Relaxed structures from a DFT study of SiMe3(NEt2) adsorbed on amorphous SiO2 with 4.1 F per nm²

They can include metastable forms and reference structures, such as a clean host or a free molecule. Learned potentials proposed many of the starting structures, and made any amorphous part.

A slab (C7F6H25NO54Si30), relaxed in r2SCAN+rVV10 with the first 34 atoms held:
123
Lattice="12.0481 0 0 -0.1842 12.0409 0 0 0 31" pbc="T T F"
H 6.495 8.504 5
H 1.397 2.37 5.221
H 5.891 4.253 5.189
H 11.44 11.547 5.236
O 0.269 11.591 5.618
O 0.771 2.226 5.933
O 8.161 3.645 6.092
H 10.633 4.226 6.212
Si 6.606 3.958 6.436
Si 6.571 8.685 6.449
Si 0.771 0.764 6.654
O 7.192 10.182 6.744
H 2.94 4.14 6.884
Si 9.444 3.98 7.027
O 5.941 2.668 7.147
O 7.549 7.546 7.092
O 5.076 8.57 7.086
O 2.237 0.405 7.21
O 6.488 5.182 7.481
O 9.145 0.083 7.704
O 11.695 0.874 7.784
O 9.067 5.368 7.81
O 3.884 10.753 7.875
O 9.703 2.679 7.951
Si 7.654 6.183 7.968
Si 7.948 10.878 8
Si 3.326 0.06 8.346
Si 10.2 1.178 8.301
Si 4.285 9.267 8.312
O 8.806 9.659 8.647
O 2.967 8.441 8.835
O 6.863 11.426 9.101
O 5.329 9.28 9.562
O 2.308 11.819 9.685
Si 3.01 4.294 8.329
O 2.993 5.887 8.483
O 4.47 1.165 8.66
Si 5.359 2.517 8.662
O 4.382 3.75 8.988
O 1.801 3.569 9.13
O 7.301 6.463 9.516
Si 2.836 7.028 9.584
O 6.538 2.622 9.783
O 10.352 1.096 9.902
Si 9.183 9.479 10.222
O 1.388 6.815 10.291
O 10.663 10.02 10.497
O 11.742 3.277 10.555
O 4.117 7.041 10.594
O 9.056 3.185 10.742
Si 1.312 3.312 10.656
O 9.002 7.963 10.738
Si 7.105 11.497 10.708
Si 10.464 2.366 10.912
Si 4.966 8.401 10.923
Si 7.623 2.446 10.971
Si 7.657 7.084 10.954
Si 2.002 0.293 11.133
O 7.964 0.87 11.051
O 8.147 10.349 11.099
O 1.972 1.925 11.207
O 0.316 11.822 11.346
O 6.401 7.954 11.524
O 1.723 4.59 11.596
O 5.851 11.364 11.731
Si 1.182 6.121 11.751
Si 11.414 10.611 11.798
O 3.999 9.271 11.88
O 7.971 5.919 12.021
O 0.242 9.362 12.332
O 2.743 11.623 12.26
O 10.716 1.834 12.405
O 11.726 6.072 12.382
O 7.132 2.815 12.471
O 1.93 7.196 12.725
H 3.92 4.875 12.873
O 10.363 11.256 12.869
H 4.399 3.185 13.001
Si 3.355 10.29 12.964
Si 1.14 8.485 13.36
Si 5.897 11.394 13.374
Si 10.27 0.708 13.462
Si 8.544 5.691 13.498
C 4.316 4.124 13.558
F 9.203 4.26 13.575
Si 7.388 1.927 13.814
H 5.324 4.432 13.843
O 6.191 0.852 13.927
O 8.746 1.051 13.86
H 1.075 3.422 13.876
Si 11.289 6.503 13.902
O 9.693 6.752 13.89
O 2.268 9.51 13.886
F 7.114 10.526 13.861
O 4.54 10.764 13.944
H 1.971 1.934 14.216
O 0.056 7.825 14.38
F 7.381 5.779 14.539
H 4.119 6.522 14.538
C 1.689 2.912 14.62
F 11.143 0.843 14.759
F 11.595 5.331 14.901
F 7.315 2.885 15.049
Si 3.242 3.86 15.065
H 1.056 2.724 15.489
C 3.738 6.549 15.562
H 3.168 7.483 15.641
N 2.828 5.418 15.732
H 4.406 1.81 15.845
C 4.173 2.783 16.288
H 5.55 7.459 16.323
H 5.524 5.698 16.456
C 4.911 6.598 16.537
H 5.116 3.236 16.601
H 0.767 6.983 16.667
H 1.42 4.559 16.99
C 2.161 5.363 17.038
H 3.577 2.597 17.185
C 1.456 6.649 17.441
H 4.572 6.685 17.571
H 2.162 7.458 17.638
H 2.865 5.085 17.839
H 0.889 6.482 18.358

A slab (C7F6H25NO54Si30), relaxed in r2SCAN+rVV10 with the first 34 atoms held:
123
Lattice="12.0481 0 0 -0.1842 12.0409 0 0 0 31" pbc="T T F"
H 6.495 8.504 5
H 1.397 2.37 5.221
H 5.891 4.253 5.189
H 11.44 11.547 5.236
O 0.269 11.591 5.618
O 0.771 2.226 5.933
O 8.161 3.645 6.092
H 10.633 4.226 6.212
Si 6.606 3.958 6.436
Si 6.571 8.685 6.449
Si 0.771 0.764 6.654
O 7.192 10.182 6.744
H 2.94 4.14 6.884
Si 9.444 3.98 7.027
O 5.941 2.668 7.147
O 7.549 7.546 7.092
O 5.076 8.57 7.086
O 2.237 0.405 7.21
O 6.488 5.182 7.481
O 9.145 0.083 7.704
O 11.695 0.874 7.784
O 9.067 5.368 7.81
O 3.884 10.753 7.875
O 9.703 2.679 7.951
Si 7.654 6.183 7.968
Si 7.948 10.878 8
Si 3.326 0.06 8.346
Si 10.2 1.178 8.301
Si 4.285 9.267 8.312
O 8.806 9.659 8.647
O 2.967 8.441 8.835
O 6.863 11.426 9.101
O 5.329 9.28 9.562
O 2.308 11.819 9.685
Si 3.011 4.297 8.329
O 3.014 5.892 8.464
O 4.472 1.162 8.66
Si 5.359 2.516 8.661
O 4.377 3.744 8.989
O 1.795 3.596 9.142
O 7.303 6.46 9.517
Si 2.851 7.023 9.574
O 6.54 2.628 9.779
O 10.349 1.099 9.903
Si 9.184 9.479 10.222
O 1.406 6.793 10.28
O 10.667 10.013 10.498
O 11.741 3.275 10.569
O 4.129 7.036 10.585
Si 1.31 3.313 10.665
O 9.002 7.963 10.737
Si 7.103 11.496 10.709
O 9.051 3.182 10.765
Si 10.461 2.362 10.923
Si 4.969 8.399 10.922
O 7.955 0.873 11.049
Si 7.613 2.448 10.976
Si 7.657 7.084 10.955
Si 2.003 0.288 11.133
O 8.152 10.353 11.099
O 1.975 1.921 11.196
O 0.316 11.819 11.35
O 6.405 7.96 11.523
O 1.725 4.578 11.625
Si 1.19 6.117 11.743
O 5.851 11.357 11.733
Si 11.416 10.605 11.801
O 3.998 9.262 11.878
O 7.966 5.922 12.026
O 11.725 6.093 12.348
O 0.244 9.358 12.339
O 2.74 11.611 12.259
O 10.72 1.82 12.412
O 7.092 2.814 12.47
O 1.934 7.187 12.725
O 10.361 11.245 12.871
Si 3.356 10.281 12.964
H 3.71 4.958 13.192
Si 1.143 8.477 13.362
Si 5.895 11.387 13.376
Si 10.248 0.694 13.46
H 5.408 4.568 13.454
Si 8.548 5.698 13.499
F 9.196 4.262 13.569
H 3.71 2.586 13.678
H 4.821 6.21 13.738
O 8.719 1.039 13.825
H 1.302 1.795 13.798
Si 7.365 1.922 13.812
C 4.57 5.151 13.837
O 6.176 0.844 13.934
Si 11.292 6.502 13.875
O 9.703 6.759 13.876
O 2.276 9.495 13.891
F 7.114 10.521 13.862
O 4.541 10.749 13.944
H 1.478 3.494 14.252
O 0.069 7.805 14.384
C 1.736 2.472 14.538
C 3.25 2.296 14.629
F 7.416 5.809 14.566
F 11.084 0.824 14.782
H 3.487 1.234 14.761
F 11.61 5.297 14.833
F 7.329 2.881 15.045
H 1.254 2.262 15.493
H 1.838 5.639 15.45
Si 4.165 4.75 15.621
N 3.867 3.047 15.713
H 2.951 6.877 16.049
C 2.694 5.814 16.103
H 4.819 0.569 16.457
H 6.422 4.573 16.676
H 5.819 6.231 16.699
C 5.532 5.184 16.82
C 3.774 2.389 17.012
H 2.786 1.924 17.134
H 2.365 5.61 17.125
C 4.862 1.342 17.227
H 5.848 1.808 17.183
H 3.843 3.142 17.803
H 5.195 5.062 17.852
H 4.747 0.854 18.198

A slab (C7F6H25NO54Si30), relaxed in r2SCAN+rVV10 with the first 34 atoms held:
123
Lattice="12.0481 0 0 -0.1842 12.0409 0 0 0 31" pbc="T T F"
H 6.495 8.504 5
H 1.397 2.37 5.221
H 5.891 4.253 5.189
H 11.44 11.547 5.236
O 0.269 11.591 5.618
O 0.771 2.226 5.933
O 8.161 3.645 6.092
H 10.633 4.226 6.212
Si 6.606 3.958 6.436
Si 6.571 8.685 6.449
Si 0.771 0.764 6.654
O 7.192 10.182 6.744
H 2.94 4.14 6.884
Si 9.444 3.98 7.027
O 5.941 2.668 7.147
O 7.549 7.546 7.092
O 5.076 8.57 7.086
O 2.237 0.405 7.21
O 6.488 5.182 7.481
O 9.145 0.083 7.704
O 11.695 0.874 7.784
O 9.067 5.368 7.81
O 3.884 10.753 7.875
O 9.703 2.679 7.951
Si 7.654 6.183 7.968
Si 7.948 10.878 8
Si 3.326 0.06 8.346
Si 10.2 1.178 8.301
Si 4.285 9.267 8.312
O 8.806 9.659 8.647
O 2.967 8.441 8.835
O 6.863 11.426 9.101
O 5.329 9.28 9.562
O 2.308 11.819 9.685
Si 3.011 4.298 8.328
O 3.007 5.892 8.474
O 4.471 1.163 8.659
Si 5.358 2.516 8.662
O 4.379 3.747 8.988
O 1.797 3.589 9.133
O 7.307 6.457 9.519
Si 2.846 7.027 9.58
O 6.528 2.622 9.794
O 10.337 1.091 9.902
Si 9.182 9.478 10.222
O 1.399 6.81 10.284
O 11.721 3.274 10.523
O 10.662 10.018 10.495
Si 1.287 3.316 10.648
O 4.124 7.04 10.591
O 9.003 7.962 10.74
Si 7.102 11.494 10.709
O 9.04 3.182 10.756
Si 10.45 2.364 10.906
Si 4.967 8.401 10.924
Si 7.609 2.441 10.985
Si 7.658 7.083 10.958
Si 2 0.295 11.13
O 7.958 0.868 11.055
O 8.148 10.348 11.1
O 1.956 1.93 11.197
O 0.312 11.826 11.335
O 6.403 7.956 11.523
O 1.667 4.583 11.612
Si 1.161 6.126 11.741
O 5.852 11.361 11.736
Si 11.421 10.61 11.791
O 3.997 9.268 11.879
O 7.97 5.925 12.034
O 11.686 6.133 12.329
O 0.257 9.365 12.316
O 2.738 11.619 12.255
O 10.729 1.835 12.396
O 7.115 2.797 12.491
H 3.882 4.08 12.623
O 1.912 7.183 12.735
O 10.381 11.251 12.875
H 5.428 4.806 13.047
Si 3.353 10.289 12.964
C 4.394 4.682 13.374
H 3.92 5.665 13.402
Si 1.136 8.488 13.358
Si 5.903 11.375 13.379
Si 10.291 0.707 13.454
Si 8.533 5.679 13.513
F 9.198 4.25 13.572
H 2.304 2.806 13.66
O 8.765 1.032 13.849
Si 7.405 1.905 13.828
Si 11.28 6.52 13.868
O 9.683 6.735 13.921
O 2.271 9.502 13.887
F 7.115 10.493 13.853
O 4.54 10.756 13.942
O 6.215 0.825 13.956
O 0.037 7.839 14.372
F 7.372 5.754 14.554
F 11.178 0.868 14.74
H 4.827 3.044 14.707
C 4.341 4.028 14.75
H 1.978 0.64 14.82
C 2.213 2.796 14.752
F 11.667 5.317 14.803
H 1.157 2.976 14.969
H 3.646 1.177 15.056
F 7.366 2.853 15.072
C 2.603 1.413 15.275
N 2.996 3.896 15.298
H 4.949 4.621 15.439
H 1.841 6.8 16.085
H 3.604 6.809 16.161
H 2.465 1.358 16.357
C 2.7 6.468 16.672
H 0.21 4.269 16.833
Si 2.689 4.603 16.852
C 1.038 4.01 17.493
H 1.026 2.928 17.642
H 2.659 6.975 17.64
H 5.004 4.467 17.808
C 4.007 4.133 18.102
H 4.049 3.049 18.237
H 0.844 4.472 18.465
H 3.791 4.581 19.075

A slab (C7F6H25NO54Si30), relaxed in r2SCAN+rVV10 with the first 34 atoms held:
123
Lattice="12.0481 0 0 -0.1842 12.0409 0 0 0 31" pbc="T T F"
H 6.495 8.504 5
H 1.397 2.37 5.221
H 5.891 4.253 5.189
H 11.44 11.547 5.236
O 0.269 11.591 5.618
O 0.771 2.226 5.933
O 8.161 3.645 6.092
H 10.633 4.226 6.212
Si 6.606 3.958 6.436
Si 6.571 8.685 6.449
Si 0.771 0.764 6.654
O 7.192 10.182 6.744
H 2.94 4.14 6.884
Si 9.444 3.98 7.027
O 5.941 2.668 7.147
O 7.549 7.546 7.092
O 5.076 8.57 7.086
O 2.237 0.405 7.21
O 6.488 5.182 7.481
O 9.145 0.083 7.704
O 11.695 0.874 7.784
O 9.067 5.368 7.81
O 3.884 10.753 7.875
O 9.703 2.679 7.951
Si 7.654 6.183 7.968
Si 7.948 10.878 8
Si 3.326 0.06 8.346
Si 10.2 1.178 8.301
Si 4.285 9.267 8.312
O 8.806 9.659 8.647
O 2.967 8.441 8.835
O 6.863 11.426 9.101
O 5.329 9.28 9.562
O 2.308 11.819 9.685
Si 3.011 4.298 8.328
O 3.004 5.892 8.475
O 4.471 1.164 8.659
Si 5.358 2.516 8.663
O 4.379 3.747 8.988
O 1.797 3.587 9.132
O 7.309 6.456 9.52
Si 2.845 7.027 9.581
O 6.527 2.622 9.797
O 10.337 1.089 9.902
Si 9.184 9.478 10.222
O 1.399 6.811 10.287
O 11.719 3.273 10.52
O 10.664 10.017 10.495
Si 1.285 3.314 10.647
O 4.125 7.04 10.589
O 9.005 7.962 10.739
Si 7.103 11.493 10.71
O 9.04 3.181 10.757
Si 10.45 2.363 10.906
Si 4.969 8.4 10.924
Si 7.609 2.44 10.987
Si 7.661 7.083 10.958
Si 2.002 0.294 11.131
O 7.958 0.867 11.055
O 8.15 10.349 11.1
O 1.954 1.929 11.199
O 0.316 11.82 11.339
O 6.405 7.955 11.522
O 1.663 4.582 11.61
Si 1.162 6.126 11.743
O 5.855 11.359 11.739
Si 11.423 10.605 11.793
O 4 9.267 11.881
O 7.98 5.927 12.036
O 11.69 6.13 12.339
O 0.253 9.357 12.321
O 2.744 11.62 12.255
O 10.732 1.833 12.395
O 7.119 2.794 12.495
H 3.866 4.18 12.532
O 1.916 7.182 12.736
H 5.461 4.826 12.897
O 10.385 11.249 12.877
Si 3.356 10.289 12.964
C 4.441 4.733 13.274
H 4.011 5.733 13.363
Si 1.139 8.485 13.362
Si 5.908 11.371 13.382
Si 10.297 0.705 13.455
Si 8.541 5.68 13.515
F 9.203 4.25 13.573
H 2.276 2.882 13.681
Si 7.412 1.902 13.833
O 8.771 1.028 13.851
Si 11.287 6.517 13.879
O 9.69 6.734 13.93
O 2.272 9.504 13.886
F 7.118 10.486 13.854
O 4.543 10.755 13.944
O 6.223 0.82 13.961
O 0.048 7.834 14.382
H 4.843 3.017 14.514
C 4.431 4.029 14.627
F 7.377 5.755 14.554
F 11.186 0.868 14.74
C 2.259 2.885 14.778
F 11.672 5.315 14.816
H 1.956 0.737 14.879
H 3.652 1.221 15.009
F 7.378 2.848 15.077
H 1.227 3.107 15.062
C 2.632 1.493 15.289
N 3.12 3.956 15.259
H 5.12 4.551 15.296
H 3.871 6.882 15.947
H 2.105 6.933 15.973
H 2.56 1.45 16.378
C 2.987 6.598 16.525
Si 2.923 4.743 16.791
H 0.437 4.515 16.919
C 1.288 4.246 17.544
H 3.02 7.149 17.468
H 5.281 4.572 17.626
H 1.241 3.172 17.737
C 4.293 4.279 17.986
H 4.312 3.2 18.159
H 1.168 4.754 18.504
H 4.142 4.768 18.952
